Relaxed crystal structures

LiLuF4 (I41/a), relaxed in r2SCAN+U:
{"group": "I4_1/a", "origin": 1, "cell": {"a": 5.11, "c": 10.511}, "sites": [["Li", "4a", 0, 0, 0], ["Lu", "4b", 0, 0, 0.5], ["F", "16f", 0.283, 0.1665, 0.0808]]}

LiBiF4 (I41/a), relaxed in r2SCAN+U:
{"group": "I4_1/a", "origin": 1, "cell": {"a": 5.264, "c": 11.24}, "sites": [["Li", "4a", 0, 0, 0], ["Bi", "4b", 0, 0, 0.5], ["F", "16f", 0.2743, 0.1579, 0.08]]}

LiTlF4 (I41/a), relaxed in r2SCAN+U:
{"group": "I4_1/a", "origin": 1, "cell": {"a": 5.15, "c": 10.647}, "sites": [["Li", "4a", 0, 0, 0], ["Tl", "4b", 0, 0, 0.5], ["F", "16f", 0.2764, 0.1682, 0.0818]]}

LiIrF4 (P21212), relaxed in r2SCAN+U:
{"group": "P2_12_12", "cell": {"a": 5.031, "b": 4.575, "c": 5.803}, "sites": [["Ir", "2a", 0, 0, 0.8845], ["Li", "2b", 0, 0.5, 0.4431], ["F", "4c", 0.1699, 0.2507, 0.1361], ["F", "4c", 0.1777, 0.2282, 0.6389]]}

LiTlF4 (P21212), relaxed in PBE:
{"group": "P2_12_12", "cell": {"a": 5.539, "b": 4.972, "c": 5.989}, "sites": [["Tl", "2a", 0, 0, 0.8734], ["Li", "2b", 0, 0.5, 0.4398], ["F", "4c", 0.1515, 0.2668, 0.1328], ["F", "4c", 0.1822, 0.236, 0.6237]]}

LiIrF4 (P21212), relaxed in r2SCAN+U:
{"group": "P2_12_12", "cell": {"a": 4.717, "b": 4.585, "c": 6.242}, "sites": [["Ir", "2a", 0, 0, 0.8754], ["Li", "2a", 0, 0, 0.3979], ["F", "4c", 0.1758, 0.2148, 0.1306], ["F", "4c", 0.1799, 0.2109, 0.6347]]}

LiBiF4 (P4/nbm), relaxed in r2SCAN+U:
{"group": "P4/nbm", "origin": 2, "cell": {"a": 5.49, "c": 5.09}, "sites": [["Li", "2c", 0.75, 0.25, 0], ["Bi", "2b", 0.25, 0.25, 0.5], ["F", "8m", 0.0693, 0.9307, 0.2549]]}

LiAuF4 (Fddd), relaxed in r2SCAN+U:
{"group": "Fddd", "origin": 2, "cell": {"a": 5.923, "b": 10.064, "c": 11.078}, "sites": [["Li", "8a", 0.125, 0.125, 0.125], ["Au", "8b", 0.125, 0.125, 0.625], ["F", "32h", 0.121, 0.3724, 0.9905]]}

LiIrF4 (I-42m), relaxed in r2SCAN+U:
{"group": "I-42m", "cell": {"a": 4.857, "c": 11.567}, "sites": [["Li", "4c", 0, 0.5, 0], ["Ir", "4e", 0, 0, 0.1934], ["F", "8i", 0.2078, 0.2078, 0.3186], ["F", "8i", 0.2122, 0.2122, 0.0755]]}
